Relaxed point defects in Tb2Zn2Ga3 (Cmcm)

Each is one defect in a periodic cell, named by the atoms that it adds and removes. Nearby atoms may have rearranged, and its site needn't be the most stable one. Unless it was free, the lattice is the bulk crystal's, which may come from another functional.

One Tb vacancy (Ga36Tb23Zn24), relaxed in r2SCAN:
83
Lattice="4.0404 0 8.3951 8.0807 0 -8.3951 18.1817 16.2635 -16.7902" pbc="T T T"
Ga 24.195 15.671 -19.951
Zn 20.341 12.038 -17.851
Tb 22.195 14.509 -17.839
Tb 26.295 14.49 -17.828
Ga 20.29 15.64 -15.755
Tb 18.183 10.679 -15.741
Ga 20.105 13.194 -15.744
Ga 24.249 13.215 -15.739
Ga 28.188 15.641 -15.73
Ga 24.233 15.659 -15.742
Zn 18.18 8.127 -13.679
Zn 24.373 12.043 -13.651
Tb 22.189 14.487 -13.66
Zn 14.14 8.087 -13.644
Ga 16.149 9.64 -13.639
Ga 20.207 9.632 -13.646
Zn 15.979 12.049 -13.627
Zn 20.259 12.027 -13.648
Tb 18.175 14.341 -13.592
Tb 26.286 14.522 -13.639
Ga 24.168 13.214 -11.566
Ga 14.126 6.624 -11.512
Zn 12.128 8.165 -11.541
Zn 16.126 8.181 -11.528
Tb 14.138 10.694 -11.535
Tb 18.162 10.696 -11.547
Tb 22.245 10.699 -11.547
Ga 16.235 13.217 -11.517
Ga 20.212 13.199 -11.55
Ga 20.199 15.674 -11.547
Ga 24.283 15.669 -11.527
Ga 10.228 3.095 -9.472
Ga 20.204 9.638 -9.456
Tb 22.223 14.348 -9.495
Tb 12.081 5.539 -9.437
Tb 16.201 5.549 -9.42
Zn 14.141 8.09 -9.429
Zn 18.179 8.116 -9.409
Ga 12.123 9.625 -9.437
Ga 16.152 9.624 -9.429
Zn 16.049 12.046 -9.431
Zn 20.131 12.033 -9.447
Zn 9.523 4.133 -7.377
Ga 10.072 6.605 -7.363
Tb 18.17 10.704 -7.366
Zn 14.15 4.222 -7.349
Ga 14.138 6.61 -7.347
Ga 18.209 6.57 -7.339
Zn 12.117 8.141 -7.347
Zn 16.175 8.125 -7.339
Zn 20.182 8.197 -7.345
Tb 14.151 10.7 -7.334
Ga 20.302 13.194 -7.345
Ga 6.544 0.685 -5.31
Ga 9.659 0.676 -5.321
Ga 10.167 3.117 -5.279
Ga 14.212 3.072 -5.282
Tb 16.193 5.531 -5.257
Tb 12.074 5.553 -5.276
Zn 14.15 8.104 -5.273
Ga 16.169 9.62 -5.252
Ga 5.945 3.09 -5.232
Tb 8.089 5.665 -5.176
Tb 12.068 1.833 -3.32
Tb 4.042 1.805 -3.156
Zn 14.038 4.234 -3.168
Zn 10.098 4.261 -3.15
Ga 14.155 6.642 -3.191
Ga 10.097 6.698 -3.152
Zn 12.139 8.187 -3.164
Zn 6.172 4.221 -3.135
Tb 8.13 1.832 -2.979
Tb 12.114 5.675 -1.128
Zn 14.145 8.108 -1.065
Ga 6.109 0.632 -1.033
Ga 1.534 0.694 -0.988
Ga 10.535 0.676 -0.983
Ga 5.956 3.071 -1.018
Ga 10.018 3.115 -1.023
Tb 3.913 1.814 1.035
Tb 8.201 1.819 1.064
Zn 10.719 4.107 1.067
Ga 6.015 0.632 3.131

One Zn vacancy (Ga36Tb24Zn23), relaxed in r2SCAN:
83
Lattice="4.0404 0 8.3951 8.0807 0 -8.3951 18.1817 16.2635 -16.7902" pbc="T T T"
Ga 24.26 15.638 -19.95
Zn 20.18 12.042 -17.838
Tb 22.226 14.466 -17.841
Tb 26.267 14.488 -17.841
Tb 18.166 10.696 -15.744
Ga 20.239 13.19 -15.738
Ga 24.195 13.189 -15.743
Ga 20.181 15.636 -15.736
Ga 24.275 15.632 -15.744
Ga 28.265 15.635 -15.739
Ga 16.158 9.59 -13.65
Zn 18.199 8.102 -13.638
Ga 20.205 9.642 -13.644
Zn 16.096 12.016 -13.648
Zn 20.157 12.043 -13.639
Zn 24.345 12.024 -13.648
Tb 18.177 14.471 -13.648
Tb 22.226 14.463 -13.636
Tb 26.263 14.48 -13.639
Ga 14.134 6.643 -11.553
Tb 18.174 10.69 -11.561
Zn 12.12 8.172 -11.533
Zn 16.16 8.152 -11.541
Tb 14.15 10.691 -11.529
Tb 22.219 10.696 -11.542
Ga 16.157 13.187 -11.544
Ga 20.242 13.195 -11.54
Ga 24.241 13.187 -11.543
Ga 20.174 15.648 -11.533
Ga 24.247 15.64 -11.543
Tb 12.113 5.592 -9.467
Tb 16.141 5.583 -9.483
Zn 14.134 8.107 -9.45
Ga 9.982 3.074 -9.42
Zn 10.112 8.109 -9.439
Zn 18.187 8.055 -9.392
Ga 12.121 9.643 -9.435
Ga 16.167 9.599 -9.438
Ga 20.198 9.601 -9.442
Zn 16.263 12.023 -9.441
Zn 20.111 12.021 -9.44
Tb 22.217 14.465 -9.447
Zn 13.924 4.226 -7.365
Ga 18.178 6.374 -7.351
Ga 14.143 6.645 -7.352
Tb 8.085 1.774 -7.33
Zn 10.329 4.226 -7.33
Ga 10.097 6.64 -7.341
Zn 16.221 8.098 -7.345
Zn 20.136 8.091 -7.348
Zn 12.116 8.17 -7.343
Tb 18.187 10.648 -7.343
Tb 14.152 10.697 -7.345
Ga 20.245 13.194 -7.345
Ga 6.071 3.168 -5.427
Ga 6.057 0.672 -5.252
Ga 14.245 3.076 -5.271
Zn 14.137 8.11 -5.255
Zn 18.18 8.053 -5.306
Ga 10.139 0.634 -5.24
Ga 9.973 3.088 -5.224
Tb 8.097 5.586 -5.208
Tb 12.13 5.591 -5.228
Tb 16.134 5.582 -5.226
Ga 16.168 9.604 -5.249
Tb 4.039 1.807 -3.156
Zn 5.956 4.219 -3.204
Zn 12.113 8.167 -3.153
Tb 8.082 1.818 -3.146
Tb 12.124 1.812 -3.14
Zn 10.214 4.218 -3.097
Zn 14.142 4.23 -3.148
Ga 10.104 6.637 -3.14
Ga 14.139 6.656 -3.149
Ga 6.027 0.632 -1.058
Ga 6.171 3.088 -1.077
Tb 12.15 5.582 -1.071
Ga 2.051 0.63 -1.047
Ga 10.121 0.673 -1.041
Ga 10.077 3.172 -0.873
Tb 4.044 1.761 1.044
Tb 8.078 1.778 1.039
Ga 6.021 0.633 3.148

One Ga vacancy (Ga35Tb24Zn24), relaxed in r2SCAN:
83
Lattice="4.0404 0 8.3951 8.0807 0 -8.3951 18.1817 16.2635 -16.7902" pbc="T T T"
Ga 24.246 15.639 -19.948
Zn 20.229 12.046 -17.836
Tb 22.23 14.46 -17.837
Tb 26.269 14.498 -17.843
Tb 18.169 10.709 -15.754
Ga 20.203 13.202 -15.741
Ga 24.182 13.191 -15.737
Ga 20.193 15.644 -15.74
Ga 24.281 15.634 -15.738
Ga 28.255 15.647 -15.74
Ga 16.14 9.571 -13.674
Ga 20.205 9.661 -13.657
Zn 16.031 12.012 -13.655
Zn 18.209 8.12 -13.602
Zn 24.393 12.004 -13.648
Zn 20.182 12.053 -13.64
Tb 18.182 14.47 -13.646
Tb 22.231 14.453 -13.638
Tb 26.263 14.49 -13.638
Ga 14.143 6.64 -11.602
Tb 18.162 10.687 -11.587
Zn 12.13 8.172 -11.506
Zn 16.163 8.167 -11.541
Tb 14.167 10.69 -11.499
Tb 22.224 10.671 -11.543
Ga 16.17 13.185 -11.548
Ga 20.248 13.188 -11.532
Ga 24.217 13.177 -11.546
Ga 20.18 15.646 -11.532
Ga 24.261 15.629 -11.542
Tb 16.151 5.545 -9.48
Zn 14.126 8.117 -9.488
Ga 10.095 3.073 -9.447
Tb 12.119 5.586 -9.448
Zn 10.124 8.125 -9.446
Ga 16.188 9.577 -9.413
Ga 20.177 9.575 -9.437
Ga 12.123 9.654 -9.428
Zn 16.307 12.019 -9.437
Zn 20.04 12.008 -9.436
Tb 22.218 14.463 -9.442
Zn 18.183 8.015 -9.342
Ga 14.223 6.669 -7.364
Zn 19.988 8.023 -7.353
Tb 8.099 1.823 -7.332
Zn 10.204 4.246 -7.347
Zn 14.021 4.247 -7.345
Ga 10.03 6.671 -7.33
Zn 16.379 8.026 -7.341
Zn 12.123 8.16 -7.342
Tb 14.159 10.708 -7.336
Tb 18.185 10.663 -7.344
Ga 20.274 13.201 -7.347
Zn 18.19 8.009 -5.354
Ga 6.082 0.66 -5.26
Ga 6.031 3.127 -5.28
Ga 10.085 3.067 -5.252
Ga 16.192 9.569 -5.252
Ga 10.126 0.625 -5.242
Ga 14.172 3.075 -5.249
Tb 8.11 5.545 -5.209
Tb 16.141 5.548 -5.228
Tb 12.125 5.589 -5.249
Zn 14.123 8.124 -5.248
Tb 4.044 1.807 -3.16
Zn 10.178 4.225 -3.16
Zn 12.114 8.178 -3.182
Tb 8.086 1.827 -3.145
Tb 12.123 1.807 -3.137
Zn 6.039 4.223 -3.137
Zn 14.108 4.236 -3.149
Ga 10.108 6.646 -3.091
Ga 14.143 6.66 -3.149
Ga 2.022 0.63 -1.052
Ga 6.045 0.625 -1.052
Tb 12.147 5.554 -1.064
Ga 10.132 0.665 -1.032
Ga 6.078 3.071 -1.043
Ga 10.075 3.129 -1.013
Tb 4.044 1.793 1.042
Tb 8.07 1.819 1.046
Zn 10.157 4.41 1.053
Ga 6.033 0.631 3.152
